Relaxed surfaces of SiN2Be (P3m1)

Miller indices refer to the conventional cell with roughly a = 2.8 Å, c = 4.2 Å. A slab's termination, or an adsorbate's site, needn't be the most stable one. Unless it was free, the lattice is the bulk crystal's, which may come from another functional.

A (01-12) slab (14 Be, 28 N and 14 Si atoms), relaxed in r2SCAN with the first 24 atoms held:
56
Lattice="2.7517 0 0 0 13.1885 0 0 0 24.0544" pbc="T T F"
N 1.376 4.807 10.196
Be 0 5.947 10.154
N 1.376 11.401 10.196
Be 0 12.541 10.154
Si 0 3.378 10.541
Si 0 9.972 10.541
N 1.376 2.216 10.607
N 1.376 8.811 10.607
Be 1.376 1.075 11.801
N 0 6.529 11.843
Be 1.376 7.669 11.801
N 0 13.123 11.843
Si 1.376 5.1 12.188
Si 1.376 11.695 12.188
N 0 3.939 12.254
N 0 10.533 12.254
Be 0 2.797 13.448
Be 0 9.391 13.448
N 1.376 1.657 13.49
N 1.376 8.252 13.49
Si 0 0.228 13.835
Si 0 6.823 13.835
N 1.376 5.661 13.901
N 1.376 12.255 13.901
N 0.716 0.782 6.026
N 2.036 7.376 6.026
Be 2.08 1.472 6.406
Be 0.672 8.067 6.406
Si 2.018 5.815 6.492
Si 0.734 12.41 6.492
N 0.636 4.891 6.673
N 2.116 11.485 6.673
Be 0.536 3.451 7.441
Be 2.216 10.046 7.441
N 1.891 2.626 7.759
N 0.86 9.22 7.759
Si 1.551 1.391 8.933
Si 1.201 7.985 8.933
N 0.166 0.428 8.965
N 2.586 7.022 8.965
Be 1.246 4.506 15.04
Be 1.505 11.1 15.04
N 2.649 3.393 15.108
N 0.103 9.987 15.108
N 0.232 0.792 15.624
Si 1.629 1.9 15.583
N 2.52 7.386 15.624
Si 1.122 8.494 15.583
Be 2.305 6.063 16.618
Be 0.447 12.657 16.618
N 0.897 5.195 16.764
N 1.854 11.789 16.764
Si 0.25 3.614 16.955
Si 2.502 10.208 16.955
N 1.605 2.64 17.272
N 1.146 9.234 17.272

A (01-13) slab (16 Be, 32 N and 16 Si atoms), relaxed in r2SCAN with the first 24 atoms held:
64
Lattice="2.7517 0 0 0 16.9563 0 0 0 23.8556" pbc="T T F"
Si 0 3.967 10.301
Si 1.376 12.445 10.301
N 1.376 2.84 10.591
N 0 11.318 10.591
Be 1.376 8.421 10.703
Be 0 16.899 10.703
N 0 7.311 10.966
N 1.376 15.789 10.966
Si 1.376 5.976 11.582
Si 0 14.455 11.582
N 0 4.85 11.872
N 1.376 13.328 11.872
Be 1.376 1.952 11.984
Be 0 10.43 11.984
N 0 0.842 12.247
N 1.376 9.321 12.247
Si 0 7.986 12.863
Si 1.376 16.464 12.863
N 1.376 6.859 13.153
N 0 15.337 13.153
Be 0 3.962 13.265
Be 1.376 12.44 13.265
N 1.376 2.852 13.528
N 0 11.33 13.528
N 2.117 0.644 6.231
N 2.01 9.122 6.231
Be 0.763 1.405 6.524
Be 0.613 9.884 6.524
Si 2.11 7.697 6.998
Si 2.018 16.175 6.998
N 0.747 6.808 7.351
N 0.629 15.286 7.351
N 1.012 2.681 7.668
N 0.364 11.159 7.668
Be 2.39 3.496 7.803
Be 1.738 11.974 7.803
Be 0.974 5.644 8.449
Be 0.402 14.123 8.449
N 2.392 4.832 8.885
N 1.735 13.31 8.885
Si 1.229 1.679 9.105
Si 0.147 10.157 9.105
N 2.609 0.745 9.265
N 1.518 9.224 9.265
Si 0.279 1.624 14.317
Si 1.097 10.103 14.317
N 1.626 0.461 14.477
Be 1.224 5.941 14.541
N 2.502 8.939 14.477
Be 0.152 14.419 14.541
N 2.566 4.927 14.819
N 1.562 13.405 14.819
Be 2.309 7.869 15.727
Be 1.819 16.347 15.727
N 0.381 2.488 15.885
Si 1.789 3.505 15.873
N 0.995 10.966 15.885
Si 2.339 11.983 15.873
N 0.905 7.057 16.053
N 0.47 15.535 16.053
Si 0.286 5.569 16.582
Si 1.089 14.047 16.582
N 1.653 4.708 17.171
N 2.475 13.186 17.171
